Relaxed surfaces of InGeTe2 (R-3m)

Miller indices refer to the conventional cell with roughly a = 4.3 Å, c = 21.3 Å. A slab's termination, or an adsorbate's site, needn't be the most stable one. Unless it was free, the lattice is the bulk crystal's, which may come from another functional.

A (10-14) slab (3 Ge, 3 In and 6 Te atoms), relaxed in RPBE:
12
Lattice="4.3867 0 0 0 8.8217 0 0 0 20.6904" pbc="T T F"
Te 0 4.595 7.112
Te 0 0.003 7.255
In 2.193 2.287 7.305
Ge 2.193 6.695 7.432
Te 2.193 6.741 10.243
Ge 0 0.048 10.345
In 0 4.459 10.345
Te 2.193 2.177 10.447
Ge 2.193 2.222 13.259
Te 0 0.093 13.436
In 2.193 6.631 13.386
Te 0 4.323 13.578

A (10-14) slab with N added as an adsorbate (6 Ge, 6 In, 1 N and 12 Te atoms), relaxed in RPBE with the first 16 atoms held:
25
Lattice="8.7734 0 0 0 8.8217 0 0 0 20.6904" pbc="T T F"
Te 0 4.595 5.862
Te 4.387 4.595 5.862
Te 0 0.003 6.005
Te 4.387 0.003 6.005
In 2.193 2.287 6.055
In 6.58 2.287 6.055
Ge 2.193 6.695 6.182
Ge 6.58 6.695 6.182
Te 2.193 6.741 8.993
Te 6.58 6.741 8.993
Ge 0 0.048 9.095
Ge 4.387 0.048 9.095
In 0 4.459 9.095
In 4.387 4.459 9.095
Te 2.193 2.177 9.197
Te 6.58 2.177 9.197
N 0 3.745 11.666
Ge 1.608 2.584 11.967
Ge 7.165 2.584 11.967
In 2.437 6.825 12.05
In 6.336 6.825 12.05
Te 0 0.146 12.168
Te 4.387 0.147 12.275
Te 4.387 4.624 12.413
Te 0 5.221 13.17

A (10-14) slab with N added as an adsorbate (6 Ge, 6 In, 1 N and 12 Te atoms), relaxed in RPBE with the first 16 atoms held:
25
Lattice="8.7734 0 0 0 8.8217 0 0 0 20.6904" pbc="T T F"
Te 0 4.595 5.862
Te 4.387 4.595 5.862
Te 0 0.003 6.005
Te 4.387 0.003 6.005
In 2.193 2.287 6.055
In 6.58 2.287 6.055
Ge 2.193 6.695 6.182
Ge 6.58 6.695 6.182
Te 2.193 6.741 8.993
Te 6.58 6.741 8.993
Ge 0 0.048 9.095
Ge 4.387 0.048 9.095
In 0 4.459 9.095
In 4.387 4.459 9.095
Te 2.193 2.177 9.197
Te 6.58 2.177 9.197
Ge 1.92 2.234 12.001
In 2.356 7.028 12.001
In 6.524 6.697 12.071
Te 4.528 0.009 12.211
Te 0.05 8.648 12.339
Ge 6.378 3.094 12.45
Te 0.076 4.277 12.382
N 5.521 4.775 12.548
Te 3.514 4.605 13.097

A (10-14) slab (6 Ge, 6 In and 12 Te atoms), relaxed in RPBE with the first 16 atoms held:
24
Lattice="8.7734 0 0 0 8.8217 0 0 0 20.6904" pbc="T T F"
Te 0 4.595 5.862
Te 4.387 4.595 5.862
Te 0 0.003 6.005
Te 4.387 0.003 6.005
In 2.193 2.287 6.055
In 6.58 2.287 6.055
Ge 2.193 6.695 6.182
Ge 6.58 6.695 6.182
Te 2.193 6.741 8.993
Te 6.58 6.741 8.993
Ge 0 0.048 9.095
Ge 4.387 0.048 9.095
In 0 4.459 9.095
In 4.387 4.459 9.095
Te 2.193 2.177 9.197
Te 6.58 2.177 9.197
Ge 2.187 2.186 12.013
Ge 6.586 2.186 12.013
Te 0 0.129 12.167
Te 4.387 0.128 12.169
In 2.202 6.588 12.174
In 6.571 6.588 12.174
Te 0 4.387 12.346
Te 4.387 4.391 12.353
